Relaxed crystal structures

AgHF2 (I4/mcm), relaxed in r2SCAN:
{"group": "I4/mcm", "cell": {"a": 5.514, "c": 5.801}, "sites": [["Ag", "4a", 0, 0, 0.25], ["H", "4d", 0, 0.5, 0], ["F", "8h", 0.1461, 0.6461, 0]]}

AgHF2 (P4/mbm), relaxed in r2SCAN:
{"group": "P4/mbm", "cell": {"a": 5.427, "c": 3.026}, "sites": [["Ag", "2a", 0, 0, 0], ["H", "2c", 0, 0.5, 0.5], ["F", "4h", 0.1484, 0.6484, 0.5]]}

AgHF2 (Pa-3), relaxed in r2SCAN:
{"group": "Pa-3", "cell": {"a": 5.883}, "sites": [["Ag", "4a", 0, 0, 0], ["H", "4b", 0.5, 0.5, 0.5], ["F", "8c", 0.3883, 0.3883, 0.3883]]}

AgHF2 (P-6m2), relaxed in r2SCAN:
{"group": "P-6m2", "cell": {"a": 3.415, "c": 5.177}, "sites": [["Ag", "1a", 0, 0, 0], ["H", "1d", "1/3", "2/3", 0.5], ["F", "2h", "1/3", "2/3", 0.2807]]}

AgHF2 (Amm2), relaxed in r2SCAN:
{"group": "Amm2", "cell": {"a": 5.125, "b": 3.135, "c": 6.442}, "sites": [["Ag", "2a", 0, 0, 0], ["H", "2b", 0.5, 0, 0.3012], ["F", "4c", 0.2784, 0, 0.3014]]}

KAgF2 (P63/mmc), relaxed in r2SCAN:
{"group": "P6_3/mmc", "cell": {"a": 3.52, "c": 12.22}, "sites": [["K", "2a", 0, 0, 0], ["Ag", "2c", "1/3", "2/3", 0.25], ["F", "4f", "1/3", "2/3", 0.6303]]}

LiAgCl2 (R-3m), relaxed in r2SCAN:
{"group": "R-3m", "cell": {"a": 3.746, "c": 18.97}, "sites": [["Ag", "3a", 0, 0, 0], ["Li", "3b", 0, 0, 0.5], ["Cl", "6c", 0, 0, 0.2423]]}
